Relaxed structures from a DFT study of vanadium on Mo's site beside an adatom of H in free-standing monolayer 2H-MoTe2

They can include metastable forms and reference structures, such as a clean host or a free molecule. Learned potentials proposed many of the starting structures, and made any amorphous part.

A slab (HMo35Te72V, charge -2, net moment 4 μB), relaxed in HSE06:
109
Lattice="21.0747 0 0 -10.5374 18.2512 0 0 0 20" pbc="T T F"
Te -8.603 17.123 7.417
Te -0.018 2.158 7.547
Te -1.774 5.191 7.519
Te -5.177 17.199 7.543
Te 3.502 2.003 7.596
Te 7.042 2.019 7.584
Te 10.549 2.022 7.611
Te 1.753 5.145 7.554
Te 5.26 5.075 7.592
Te 8.786 5.069 7.611
Te 12.307 5.058 7.634
Te 15.819 5.059 7.633
Te -3.524 8.14 7.62
Te 3.515 8.139 7.599
Te 7.027 8.118 7.613
Te 10.537 8.113 7.621
Te 14.048 8.114 7.628
Te 0.001 8.156 7.603
Te -5.264 11.152 7.61
Te -1.752 11.165 7.611
Te 1.756 11.169 7.611
Te 5.261 11.157 7.619
Te 12.287 11.157 7.635
Te -7.003 14.159 7.627
Te -3.486 14.175 7.6
Te 0.011 14.189 7.611
Te -1.727 17.22 7.601
Te 1.752 17.224 7.635
Te 5.213 17.19 7.611
Te 14.065 1.999 7.656
Te 17.594 1.96 7.741
Te 8.774 11.17 7.66
Te 3.515 14.189 7.666
Te 7.013 14.212 7.68
Te 10.495 14.213 7.661
Te 8.847 17.33 7.977
V 0.529 0.114 9.208
Mo 1.768 3.152 9.331
Mo -6.914 18.156 9.33
Mo 5.282 3.032 9.354
Mo 8.786 3.032 9.386
Mo 12.288 3.022 9.415
Mo 15.785 3.059 9.436
Mo -1.755 3.305 9.377
Mo -3.498 6.119 9.404
Mo -0.015 6.13 9.374
Mo 3.499 6.115 9.373
Mo 7.016 6.083 9.385
Mo 10.538 6.083 9.403
Mo 14.064 6.09 9.412
Mo -5.273 9.146 9.409
Mo 5.266 9.129 9.4
Mo 8.779 9.113 9.412
Mo 12.288 9.121 9.413
Mo -1.756 9.151 9.398
Mo 1.761 9.15 9.392
Mo -7.002 12.138 9.412
Mo 3.501 12.14 9.421
Mo -3.508 12.163 9.401
Mo 0.001 12.172 9.404
Mo 6.975 12.153 9.434
Mo 10.553 12.174 9.435
Mo -5.217 15.21 9.379
Mo -1.741 15.193 9.395
Mo 1.73 15.198 9.424
Mo 12.307 15.178 9.39
Mo -3.482 18.234 9.373
Mo -0.007 18.249 9.403
Mo 3.487 18.204 9.446
Mo 8.74 15.087 9.531
Mo 5.241 15.212 9.474
Mo 6.758 18.133 9.538
Te -0.022 2.027 11.059
Te 3.483 1.995 11.078
Te 5.247 5.051 11.149
Te 7.013 2.02 11.156
Te 10.521 2.025 11.191
Te 14.044 2.019 11.209
Te 17.622 2.058 11.161
Te 1.747 5.095 11.165
Te 8.769 5.061 11.17
Te 12.297 5.066 11.186
Te 15.823 5.088 11.202
Te -3.512 8.139 11.188
Te 0.007 8.135 11.173
Te 3.506 8.11 11.177
Te 7.015 8.095 11.183
Te 10.534 8.102 11.196
Te 14.052 8.115 11.195
Te 1.74 11.146 11.201
Te 5.243 11.119 11.216
Te 8.776 11.144 11.195
Te 12.308 11.143 11.205
Te -5.255 11.157 11.206
Te -1.755 11.161 11.191
Te -6.993 14.196 11.163
Te -3.5 14.191 11.183
Te -0.017 14.184 11.205
Te 3.47 14.159 11.215
Te 10.596 14.184 11.242
Te -8.693 17.229 11.177
Te -5.221 17.225 11.177
Te -1.759 17.228 11.179
Te 1.704 17.224 11.213
Te -1.741 5.175 11.251
Te 6.96 14.119 11.274
Te 8.665 17.183 11.301
Te 5.108 17.176 11.36
H 7.726 16.567 12.583

A slab (HMo35Te72V, charge -2, net moment 4 μB), relaxed in HSE06:
109
Lattice="21.0747 0 0 -10.5374 18.2512 0 0 0 20" pbc="T T F"
Te -1.75 5.172 7.513
Te 6.933 14.137 7.52
Te -8.664 17.197 7.545
Te 5.174 17.174 7.496
Te 3.521 2.033 7.601
Te 7.036 2.027 7.595
Te 10.542 2.027 7.591
Te 14.066 2.003 7.609
Te 1.755 5.107 7.587
Te 5.265 5.075 7.606
Te 8.788 5.074 7.594
Te 12.309 5.063 7.602
Te 15.828 5.069 7.599
Te -3.513 8.132 7.593
Te 0.005 8.138 7.596
Te 3.507 8.121 7.583
Te 7.026 8.113 7.588
Te 10.54 8.12 7.599
Te 14.054 8.113 7.591
Te 5.238 11.125 7.583
Te -5.256 11.152 7.593
Te -1.753 11.159 7.585
Te 1.74 11.153 7.579
Te 8.769 11.177 7.62
Te 12.301 11.159 7.59
Te -6.966 14.166 7.569
Te -3.49 14.188 7.587
Te -0.008 14.186 7.584
Te 3.482 14.172 7.612
Te 10.559 14.232 7.647
Te -5.228 17.228 7.605
Te -1.745 17.229 7.586
Te 1.73 17.228 7.591
Te 17.622 2.004 7.669
Te 0.003 2.076 7.652
Te 8.803 17.232 7.765
V 0.332 0.019 9.402
Mo 3.584 0.01 9.389
Mo 10.53 -0.001 9.379
Mo 5.286 3.039 9.382
Mo 8.792 3.045 9.379
Mo 12.297 3.024 9.38
Mo 1.822 3.128 9.387
Mo 15.798 3.054 9.384
Mo -1.746 3.305 9.388
Mo -3.487 6.114 9.381
Mo -0.016 6.121 9.382
Mo 3.503 6.123 9.379
Mo 7.034 6.093 9.378
Mo 10.546 6.085 9.378
Mo 14.068 6.091 9.379
Mo -5.269 9.132 9.379
Mo -1.756 9.149 9.379
Mo 1.763 9.148 9.378
Mo 5.262 9.114 9.378
Mo 8.771 9.125 9.379
Mo 12.304 9.131 9.379
Mo 3.486 12.129 9.379
Mo -7.004 12.155 9.382
Mo -3.494 12.167 9.379
Mo -0.003 12.166 9.378
Mo 6.944 12.167 9.381
Mo 10.566 12.161 9.384
Mo 8.601 14.989 9.383
Mo -8.628 15.189 9.39
Mo -5.23 15.175 9.383
Mo -1.743 15.202 9.379
Mo 1.72 15.204 9.379
Mo 5.249 15.201 9.381
Mo 6.73 18.143 9.383
Mo -3.468 18.247 9.381
Mo 3.498 18.192 9.383
Te 8.803 17.23 10.834
Te 17.614 2.014 11.102
Te 0.01 2.098 11.136
Te 8.766 11.171 11.143
Te 3.479 14.17 11.147
Te 10.562 14.221 11.125
Te 3.527 2.038 11.17
Te 7.039 2.028 11.166
Te 10.541 2.027 11.167
Te 14.06 2.004 11.156
Te 1.758 5.116 11.178
Te 5.267 5.078 11.153
Te 8.788 5.074 11.162
Te 12.308 5.065 11.156
Te 15.826 5.074 11.163
Te -3.513 8.135 11.165
Te 0.006 8.142 11.162
Te 3.508 8.123 11.173
Te 7.025 8.112 11.168
Te 10.54 8.119 11.158
Te 14.054 8.114 11.166
Te 5.235 11.122 11.175
Te -5.254 11.15 11.166
Te -1.752 11.159 11.172
Te 1.74 11.152 11.177
Te 12.304 11.154 11.173
Te 6.924 14.13 11.243
Te -6.959 14.16 11.2
Te -3.486 14.186 11.173
Te -0.008 14.185 11.174
Te -8.644 17.191 11.245
Te -5.219 17.227 11.163
Te -1.744 17.229 11.173
Te 1.726 17.226 11.17
Te -1.751 5.181 11.254
Te 5.167 17.169 11.268
H 8.563 17.095 12.504

A slab (HMo35Te72V, charge -2), relaxed in HSE06:
109
Lattice="21.0747 0 0 -10.5374 18.2512 0 0 0 20" pbc="T T F"
Te 6.928 14.148 7.499
Te -6.941 14.165 7.541
Te 5.176 17.196 7.522
Te 3.527 2.026 7.601
Te 7.035 2.026 7.589
Te 10.539 2.03 7.583
Te 14.054 2.008 7.613
Te 17.581 2.035 7.619
Te 0.016 2.082 7.597
Te -1.752 5.122 7.557
Te 1.765 5.094 7.58
Te 5.272 5.077 7.59
Te 8.787 5.078 7.589
Te 12.3 5.072 7.589
Te 15.813 5.077 7.588
Te -3.508 8.121 7.582
Te 0.006 8.121 7.585
Te 3.511 8.117 7.58
Te 7.028 8.119 7.581
Te 10.539 8.132 7.593
Te 14.052 8.12 7.586
Te -5.252 11.148 7.587
Te -1.747 11.148 7.58
Te 1.747 11.146 7.573
Te 5.248 11.134 7.582
Te 8.772 11.188 7.607
Te 12.301 11.177 7.584
Te -3.477 14.181 7.578
Te -0.004 14.179 7.573
Te 3.482 14.181 7.609
Te -8.685 17.223 7.576
Te -5.218 17.218 7.583
Te -1.743 17.226 7.581
Te 1.72 17.225 7.574
Te 10.555 14.263 7.65
Te 8.776 17.257 7.749
Mo 10.533 -0.001 9.371
V 0.251 0.097 9.392
Mo 8.791 3.045 9.371
Mo 12.284 3.041 9.373
Mo 1.804 3.106 9.378
Mo 5.288 3.051 9.373
Mo 15.807 3.065 9.378
Mo -1.747 3.174 9.379
Mo -3.505 6.109 9.373
Mo 0 6.108 9.373
Mo 3.515 6.11 9.371
Mo 7.031 6.099 9.37
Mo 10.545 6.095 9.371
Mo 14.054 6.095 9.372
Mo -5.26 9.125 9.371
Mo -1.752 9.132 9.371
Mo 1.759 9.138 9.371
Mo 5.267 9.118 9.371
Mo 8.768 9.138 9.372
Mo 12.305 9.147 9.371
Mo 3.49 12.134 9.372
Mo -6.997 12.166 9.373
Mo -3.488 12.161 9.371
Mo 0.005 12.16 9.371
Mo 6.962 12.184 9.376
Mo 10.558 12.169 9.376
Mo 8.567 15.011 9.376
Mo -8.582 15.171 9.379
Mo -5.213 15.176 9.374
Mo -1.734 15.194 9.371
Mo 1.713 15.209 9.372
Mo 5.255 15.204 9.375
Mo -6.922 18.246 9.379
Mo -3.474 18.238 9.372
Mo 3.468 18.186 9.376
Mo 6.753 18.231 9.379
Te 8.776 17.261 10.829
Te 14.048 2.01 11.138
Te 17.575 2.047 11.139
Te 10.54 8.13 11.149
Te 8.771 11.182 11.142
Te 3.478 14.178 11.138
Te 10.561 14.252 11.104
Te 3.532 2.03 11.152
Te 7.037 2.026 11.154
Te 10.537 2.03 11.159
Te 0.024 2.103 11.171
Te -1.752 5.13 11.194
Te 1.768 5.102 11.167
Te 5.274 5.079 11.152
Te 8.787 5.078 11.152
Te 12.299 5.074 11.154
Te 15.811 5.083 11.16
Te -3.508 8.124 11.161
Te 0.006 8.124 11.158
Te 3.511 8.118 11.161
Te 7.027 8.118 11.162
Te 14.053 8.121 11.156
Te -5.25 11.147 11.155
Te -1.747 11.148 11.161
Te 1.746 11.146 11.169
Te 5.244 11.13 11.164
Te 12.305 11.172 11.162
Te -6.935 14.16 11.209
Te -3.475 14.179 11.165
Te -0.005 14.178 11.169
Te -8.665 17.215 11.194
Te -5.209 17.217 11.166
Te -1.743 17.225 11.161
Te 1.714 17.223 11.173
Te 5.164 17.191 11.23
Te 6.92 14.142 11.251
H 8.565 17.143 12.501

A slab (HMo35Te72V), relaxed in r2SCAN+rVV10:
109
Lattice="21.2375 0 0 -10.6187 18.3922 0 0 0 20" pbc="T T F"
Te 0.026 2.03 8.205
Te 3.546 2.045 8.2
Te 7.077 2.041 8.208
Te 10.614 2.044 8.204
Te 14.148 2.047 8.206
Te 17.657 2.068 8.161
Te -1.77 5.078 8.208
Te 1.772 5.11 8.198
Te 5.307 5.112 8.205
Te 8.844 5.11 8.205
Te 12.381 5.113 8.204
Te 15.92 5.117 8.206
Te -3.537 8.165 8.206
Te -0.001 8.162 8.209
Te 3.539 8.176 8.203
Te 7.076 8.176 8.204
Te 10.616 8.178 8.205
Te 14.156 8.178 8.205
Te -5.307 11.238 8.206
Te -1.767 11.235 8.205
Te 1.772 11.239 8.206
Te 5.309 11.24 8.202
Te 8.846 11.241 8.205
Te 12.39 11.243 8.208
Te -7.08 14.309 8.199
Te -3.539 14.305 8.21
Te 0.006 14.305 8.205
Te 3.551 14.313 8.208
Te 7.081 14.303 8.198
Te 10.621 14.299 8.2
Te -8.89 17.394 8.249
Te -5.314 17.369 8.199
Te -1.767 17.37 8.205
Te 1.779 17.373 8.206
Te 5.337 17.386 8.207
Te 8.875 17.356 8.205
Mo 3.56 0.015 9.999
Mo 10.625 0.002 9.999
Mo 14.171 0.006 9.999
Mo 17.723 0.042 10
V 21.198 0.024 10
H 19.393 1.063 10
Mo 19.444 3.023 10
Mo 1.789 3.082 10
Mo 5.308 3.07 9.999
Mo 8.848 3.066 9.999
Mo 12.382 3.07 10
Mo 15.921 3.071 10
Mo 0 6.11 10
Mo 3.535 6.136 9.999
Mo 7.075 6.134 9.999
Mo 10.614 6.134 10
Mo 14.151 6.134 10
Mo 17.698 6.117 10
Mo -5.308 9.19 10
Mo -1.769 9.19 10
Mo 1.771 9.192 9.999
Mo 5.306 9.198 9.999
Mo 8.845 9.198 9.999
Mo 12.387 9.196 10
Mo -7.073 12.266 10
Mo -3.536 12.256 9.999
Mo 0.003 12.26 9.999
Mo 3.545 12.264 9.999
Mo 7.074 12.263 9.999
Mo 10.615 12.261 10
Mo -5.315 15.33 9.999
Mo -1.763 15.327 9.999
Mo 1.777 15.33 9.999
Mo 5.328 15.339 9.999
Mo 8.847 15.303 10
Mo 12.386 15.302 10
Mo -3.54 18.385 9.999
Te 0.026 2.03 11.794
Te 3.545 2.045 11.799
Te 7.077 2.041 11.791
Te 10.614 2.044 11.795
Te 14.148 2.047 11.794
Te 17.657 2.067 11.839
Te -1.769 5.078 11.792
Te 1.773 5.11 11.801
Te 5.307 5.112 11.794
Te 8.844 5.11 11.794
Te 12.381 5.113 11.795
Te 15.92 5.117 11.795
Te -3.537 8.166 11.793
Te -0.001 8.163 11.79
Te 3.539 8.176 11.796
Te 7.076 8.177 11.794
Te 10.615 8.178 11.794
Te 14.156 8.178 11.795
Te -5.307 11.238 11.793
Te -1.766 11.236 11.794
Te 1.773 11.239 11.792
Te 5.308 11.24 11.796
Te 8.846 11.241 11.794
Te 12.39 11.243 11.791
Te -7.08 14.31 11.8
Te -3.539 14.305 11.789
Te 0.006 14.305 11.793
Te 3.55 14.313 11.79
Te 7.081 14.303 11.8
Te 10.621 14.299 11.799
Te -8.89 17.394 11.75
Te -5.313 17.369 11.8
Te -1.767 17.37 11.793
Te 1.779 17.373 11.792
Te 5.337 17.386 11.791
Te 8.875 17.356 11.795

A slab (HMo35Te72V), relaxed in HSE06:
109
Lattice="21.0747 0 0 -10.5374 18.2512 0 0 0 20" pbc="T T F"
Te 0.023 2.01 8.221
Te 3.52 2.03 8.208
Te 7.024 2.026 8.216
Te 10.534 2.029 8.211
Te 14.04 2.031 8.213
Te 17.523 2.052 8.17
Te -1.756 5.044 8.213
Te 1.758 5.069 8.208
Te 5.266 5.072 8.214
Te 8.777 5.071 8.213
Te 12.288 5.074 8.212
Te 15.799 5.078 8.213
Te -3.51 8.105 8.215
Te -0.001 8.1 8.217
Te 3.512 8.112 8.211
Te 7.022 8.113 8.213
Te 10.535 8.115 8.214
Te 14.048 8.115 8.212
Te -5.267 11.152 8.214
Te -1.753 11.15 8.212
Te 1.759 11.152 8.214
Te 5.269 11.154 8.211
Te 8.778 11.155 8.213
Te 12.296 11.156 8.216
Te -7.026 14.199 8.207
Te -3.513 14.196 8.217
Te 0.005 14.195 8.212
Te 3.523 14.202 8.215
Te 7.028 14.195 8.206
Te 10.541 14.188 8.208
Te -5.272 17.237 8.208
Te -1.754 17.237 8.212
Te 1.764 17.24 8.213
Te 8.809 17.228 8.22
Te 5.292 17.252 8.211
Te -8.817 17.259 8.255
Mo 3.534 0.017 10.001
Mo 10.542 0.002 9.999
Mo 14.063 0.005 9.999
Mo 17.575 0.041 10
V 21.051 0.015 10.001
H 19.237 1.062 10
Mo 5.269 3.045 10.001
Mo 8.782 3.043 10
Mo 12.288 3.045 9.999
Mo 15.798 3.047 10
Mo 19.29 3.011 10.001
Mo 1.779 3.055 10.001
Mo -0.003 6.063 10.001
Mo 3.508 6.088 10.001
Mo 7.022 6.087 10.001
Mo 10.534 6.086 10
Mo 14.045 6.088 10
Mo 17.565 6.071 10
Mo -5.268 9.121 10
Mo -1.755 9.121 10
Mo 1.758 9.121 10
Mo 5.266 9.128 10
Mo 8.778 9.127 10
Mo 12.294 9.125 10
Mo -7.019 12.172 10
Mo -3.509 12.162 10
Mo 0.002 12.166 9.999
Mo 3.518 12.17 9.999
Mo 7.02 12.17 10
Mo 10.534 12.166 10
Mo -5.274 15.213 10
Mo -1.749 15.21 9.999
Mo 1.762 15.212 9.998
Mo 5.286 15.224 9.999
Mo 8.782 15.184 10
Mo 12.291 15.183 10
Mo -3.512 18.245 10
Te -8.817 17.259 11.746
Te 0.023 2.01 11.781
Te 3.521 2.03 11.794
Te 7.025 2.025 11.785
Te 10.534 2.028 11.788
Te 14.04 2.03 11.786
Te 17.522 2.051 11.83
Te -1.757 5.044 11.789
Te 1.758 5.069 11.794
Te 5.267 5.072 11.787
Te 8.777 5.071 11.787
Te 12.288 5.073 11.787
Te 15.799 5.078 11.787
Te -3.51 8.105 11.786
Te -0.001 8.101 11.784
Te 3.512 8.113 11.79
Te 7.022 8.114 11.788
Te 10.535 8.115 11.787
Te 14.048 8.115 11.789
Te -5.266 11.152 11.786
Te -1.753 11.151 11.787
Te 1.759 11.153 11.785
Te 5.268 11.155 11.789
Te 8.778 11.155 11.787
Te 12.296 11.156 11.785
Te -7.025 14.199 11.793
Te -3.512 14.196 11.782
Te 0.005 14.195 11.786
Te 3.522 14.203 11.782
Te 7.027 14.196 11.792
Te 10.54 14.188 11.793
Te -5.272 17.237 11.793
Te -1.753 17.237 11.786
Te 1.764 17.239 11.784
Te 8.809 17.228 11.78
Te 5.292 17.251 11.787

A slab (HMo35Te72V, charge +2, net moment 2 μB), relaxed in HSE06:
109
Lattice="21.0747 0 0 -10.5374 18.2512 0 0 0 20" pbc="T T F"
Te 3.51 2.031 8.201
Te 7.023 2.031 8.188
Te 10.538 2.031 8.166
Te 14.053 2.031 8.189
Te 17.566 2.031 8.201
Te -1.759 5.059 8.197
Te 1.76 5.059 8.196
Te 5.271 5.069 8.182
Te 8.782 5.072 8.167
Te 12.294 5.072 8.167
Te 15.805 5.069 8.182
Te -3.512 8.11 8.17
Te 0 8.1 8.184
Te 3.512 8.11 8.17
Te 7.027 8.11 8.161
Te 10.538 8.113 8.173
Te 14.048 8.11 8.161
Te -5.271 11.151 8.174
Te -1.755 11.151 8.165
Te 1.756 11.151 8.164
Te 5.272 11.151 8.174
Te 8.781 11.157 8.172
Te 12.295 11.157 8.172
Te -7.016 14.193 8.157
Te -3.516 14.201 8.184
Te 0 14.193 8.165
Te 3.517 14.201 8.184
Te 7.017 14.192 8.158
Te 10.538 14.202 8.198
Te -5.265 17.24 8.179
Te -1.754 17.241 8.168
Te 1.755 17.24 8.168
Te 5.266 17.24 8.18
Te 0 2.001 8.262
Te -8.792 17.257 8.288
Te 8.794 17.257 8.288
Mo 3.578 0.025 10.008
Mo 10.538 0.005 9.961
Mo 17.499 0.024 10.008
Mo 5.265 3.046 9.983
Mo 8.791 3.048 9.963
Mo 12.284 3.048 9.963
Mo 15.811 3.046 9.984
Mo 1.78 3.055 10.019
Mo 19.296 3.055 10.019
Mo 0.001 6.075 9.983
Mo 3.522 6.095 9.973
Mo 7.031 6.092 9.962
Mo 10.538 6.079 9.958
Mo 14.045 6.092 9.962
Mo 17.553 6.095 9.973
Mo -1.759 9.13 9.962
Mo 1.759 9.13 9.962
Mo 5.276 9.115 9.958
Mo 8.772 9.129 9.958
Mo 12.303 9.129 9.958
Mo 15.8 9.115 9.958
Mo -7.026 12.182 9.964
Mo -3.508 12.161 9.959
Mo 0.001 12.163 9.957
Mo 3.509 12.161 9.959
Mo 7.027 12.182 9.964
Mo 10.538 12.158 9.97
Mo -8.736 15.149 9.995
Mo 8.737 15.149 9.995
Mo -5.288 15.21 9.974
Mo -1.744 15.216 9.96
Mo 1.745 15.216 9.961
Mo 5.289 15.21 9.975
Mo -3.507 18.241 9.97
Mo 3.507 18.241 9.971
V 0 0.044 10.091
Te 10.538 8.112 11.742
Te -5.266 11.146 11.745
Te 5.267 11.146 11.745
Te -3.503 14.192 11.745
Te 3.503 14.192 11.745
H -0.006 0.23 11.803
Te 3.545 2.042 11.807
Te 7.042 2.03 11.754
Te 10.538 2.03 11.756
Te 14.033 2.03 11.755
Te 17.531 2.042 11.808
Te 0.001 2.195 11.843
Te -1.778 5.113 11.785
Te 1.779 5.113 11.785
Te 5.283 5.085 11.761
Te 8.786 5.075 11.753
Te 12.29 5.075 11.754
Te 15.792 5.085 11.762
Te -3.517 8.127 11.757
Te 0 8.123 11.754
Te 3.518 8.126 11.757
Te 7.029 8.114 11.757
Te 14.047 8.114 11.756
Te 8.776 11.145 11.755
Te 12.299 11.146 11.755
Te -1.754 11.155 11.753
Te 1.755 11.155 11.754
Te -6.992 14.162 11.797
Te 0 14.189 11.752
Te 6.993 14.162 11.798
Te 10.538 14.171 11.774
Te -8.684 17.184 11.771
Te -5.225 17.226 11.788
Te -1.743 17.235 11.757
Te 1.744 17.235 11.758
Te 5.226 17.225 11.788
Te 8.685 17.182 11.772

A slab (HMo35Te72V, charge +1, net moment 1 μB), relaxed in HSE06:
109
Lattice="21.0747 0 0 -10.5374 18.2512 0 0 0 20" pbc="T T F"
Te 3.507 2.024 8.204
Te 7.026 2.027 8.176
Te 10.542 2.031 8.167
Te 14.051 2.031 8.182
Te 17.562 2.027 8.206
Te -1.758 5.072 8.188
Te 1.757 5.081 8.161
Te 5.269 5.069 8.176
Te 8.783 5.07 8.173
Te 12.296 5.072 8.171
Te 15.809 5.067 8.191
Te -3.514 8.114 8.171
Te 0.001 8.106 8.185
Te 3.517 8.11 8.176
Te 7.031 8.112 8.167
Te 10.541 8.111 8.171
Te 14.05 8.111 8.172
Te -5.266 11.15 8.17
Te -1.753 11.154 8.172
Te 1.761 11.156 8.169
Te 5.274 11.154 8.174
Te 8.785 11.151 8.181
Te 12.293 11.156 8.19
Te -7.023 14.192 8.187
Te -3.515 14.197 8.184
Te 0.006 14.196 8.168
Te 3.525 14.201 8.183
Te 7.041 14.201 8.2
Te 10.538 14.194 8.203
Te -5.257 17.231 8.16
Te -1.754 17.24 8.175
Te 1.761 17.24 8.174
Te 5.282 17.247 8.2
Te -0.007 2.01 8.287
Te -8.801 17.239 8.286
Te 8.812 17.255 8.26
Mo 10.54 0.008 9.959
Mo 14.041 0.006 9.973
Mo 17.549 0.014 10.017
Mo 5.278 3.046 9.972
Mo 8.786 3.036 9.959
Mo 12.291 3.046 9.964
Mo 15.8 3.035 9.985
Mo 1.784 3.115 9.996
Mo 19.271 3.08 10.009
Mo -3.507 6.101 9.972
Mo 0.014 6.071 9.976
Mo 3.505 6.077 9.966
Mo 7.024 6.089 9.959
Mo 10.539 6.084 9.959
Mo 14.046 6.087 9.965
Mo -5.267 9.125 9.962
Mo -1.762 9.127 9.962
Mo 1.762 9.132 9.961
Mo 5.278 9.123 9.959
Mo 8.784 9.119 9.963
Mo 12.295 9.119 9.964
Mo -7.006 12.162 9.971
Mo -3.513 12.161 9.962
Mo 0.005 12.169 9.959
Mo 3.516 12.165 9.963
Mo 7.026 12.155 9.972
Mo 10.529 12.165 9.983
Mo 12.303 15.148 10.007
Mo -5.271 15.227 9.975
Mo -1.746 15.209 9.96
Mo 1.757 15.211 9.963
Mo 5.274 15.212 9.982
Mo 8.789 15.19 10.016
Mo -6.947 18.237 9.995
Mo -3.521 18.247 9.965
V 10.503 18.233 10.087
Te 8.783 5.07 11.745
Te 0.003 8.122 11.747
Te 3.519 8.118 11.746
Te -1.751 11.156 11.749
Te -3.501 14.191 11.746
Te -1.747 17.238 11.746
Te 3.533 2.038 11.771
Te 7.038 2.029 11.753
Te 10.538 2.03 11.752
Te 14.031 2.033 11.764
Te 0.003 2.14 11.773
Te 17.535 2.05 11.803
Te -1.766 5.113 11.783
Te 1.772 5.117 11.797
Te 5.277 5.079 11.753
Te 12.29 5.073 11.752
Te 15.8 5.083 11.755
Te -3.514 8.126 11.759
Te 7.029 8.11 11.752
Te 10.54 8.106 11.752
Te 14.051 8.112 11.754
Te -5.257 11.144 11.759
Te 5.264 11.143 11.754
Te 8.777 11.133 11.763
Te 12.303 11.141 11.754
Te 1.758 11.156 11.751
Te -6.991 14.165 11.781
Te 0.004 14.193 11.751
Te 3.506 14.19 11.755
Te 7.005 14.159 11.779
Te 10.544 14.159 11.803
Te -8.686 17.184 11.77
Te -5.22 17.225 11.796
Te 1.745 17.236 11.754
Te 5.227 17.236 11.78
Te 8.646 17.158 11.84
H 10.334 18.158 11.798

A slab (HMo35Te72V), relaxed in HSE06:
109
Lattice="21.0747 0 0 -10.5374 18.2512 0 0 0 20" pbc="T T F"
Te 0.014 2.022 7.548
Te 3.511 2.027 7.55
Te 7.025 2.026 7.524
Te 10.536 2.028 7.522
Te 17.548 2.051 7.511
Te -1.754 5.063 7.546
Te 1.761 5.079 7.515
Te 5.268 5.07 7.524
Te 8.78 5.068 7.534
Te 12.292 5.07 7.523
Te 15.803 5.079 7.526
Te -3.51 8.114 7.522
Te 0.002 8.111 7.527
Te 3.513 8.114 7.533
Te 7.025 8.11 7.522
Te 10.537 8.11 7.524
Te 14.052 8.112 7.534
Te 5.266 11.147 7.52
Te 12.301 11.146 7.525
Te -5.265 11.154 7.522
Te -1.753 11.155 7.533
Te 1.759 11.155 7.521
Te -7.029 14.2 7.546
Te -3.511 14.196 7.525
Te 0.004 14.195 7.521
Te 7.024 14.181 7.507
Te 10.55 14.171 7.51
Te -5.258 17.235 7.514
Te -1.753 17.236 7.533
Te 1.749 17.237 7.519
Te 5.256 17.243 7.507
Te -8.78 17.253 7.549
Te 14.051 2.024 7.555
Te 8.779 11.156 7.555
Te 3.528 14.204 7.557
Te 8.819 17.26 7.667
Mo 7.023 -0.001 9.314
Mo 10.545 0.004 9.314
V 0.138 0.082 9.329
Mo 17.432 0.076 9.332
Mo 5.283 3.049 9.316
Mo 8.782 3.032 9.313
Mo 12.278 3.049 9.317
Mo 19.29 3.024 9.325
Mo 1.755 3.085 9.322
Mo 15.823 3.063 9.324
Mo 0.018 6.087 9.317
Mo 3.511 6.082 9.315
Mo 7.018 6.089 9.314
Mo 10.543 6.087 9.314
Mo 14.046 6.079 9.316
Mo 17.552 6.097 9.317
Mo -5.258 9.131 9.314
Mo -1.756 9.12 9.314
Mo 1.752 9.135 9.314
Mo 5.277 9.129 9.315
Mo 8.78 9.108 9.317
Mo 12.288 9.125 9.316
Mo 3.517 12.147 9.316
Mo -3.516 12.17 9.314
Mo 0.012 12.173 9.313
Mo 6.99 12.178 9.322
Mo 10.566 12.171 9.323
Mo 14.056 12.151 9.317
Mo 8.783 15.059 9.332
Mo -5.256 15.222 9.316
Mo -1.75 15.2 9.313
Mo 1.742 15.223 9.316
Mo 5.317 15.237 9.322
Mo 12.264 15.193 9.324
Mo -6.988 18.228 9.322
Mo 3.503 18.216 9.322
Te 8.822 17.261 10.816
Te 0.02 2.043 11.104
Te 3.519 2.031 11.089
Te 7.027 2.026 11.104
Te 10.533 2.028 11.107
Te 14.043 2.028 11.086
Te 17.544 2.068 11.142
Te -1.754 5.072 11.093
Te 1.764 5.087 11.12
Te 5.269 5.072 11.104
Te 8.779 5.068 11.093
Te 12.29 5.071 11.107
Te 15.801 5.088 11.111
Te -3.509 8.117 11.108
Te 0.002 8.115 11.103
Te 3.513 8.114 11.095
Te 7.024 8.107 11.107
Te 10.538 8.107 11.107
Te 14.053 8.113 11.096
Te 5.259 11.14 11.115
Te 8.778 11.148 11.086
Te 12.307 11.14 11.111
Te -5.262 11.153 11.107
Te -1.752 11.155 11.094
Te 1.756 11.154 11.108
Te -7.021 14.196 11.092
Te -3.509 14.195 11.103
Te 0.001 14.194 11.107
Te 3.521 14.2 11.079
Te 7.009 14.167 11.142
Te 10.564 14.159 11.141
Te -8.759 17.248 11.103
Te -5.249 17.233 11.12
Te -1.754 17.235 11.095
Te 1.74 17.235 11.115
Te 5.236 17.237 11.141
H 8.74 17.218 12.493
